Relaxed crystal structures

KSmSe2 (R-3m), relaxed in r2SCAN+rVV10:
{"group": "R-3m", "cell": {"a": 4.262, "c": 22.693}, "sites": [["K", "3a", 0, 0, 0], ["Sm", "3b", 0, 0, 0.5], ["Se", "6c", 0, 0, 0.2374]]}

Sr2SbI (R-3m), relaxed in r2SCAN+rVV10:
{"group": "R-3m", "cell": {"a": 4.834, "c": 23.374}, "sites": [["I", "3a", 0, 0, 0], ["Sb", "3b", 0, 0, 0.5], ["Sr", "6c", 0, 0, 0.2375]]}
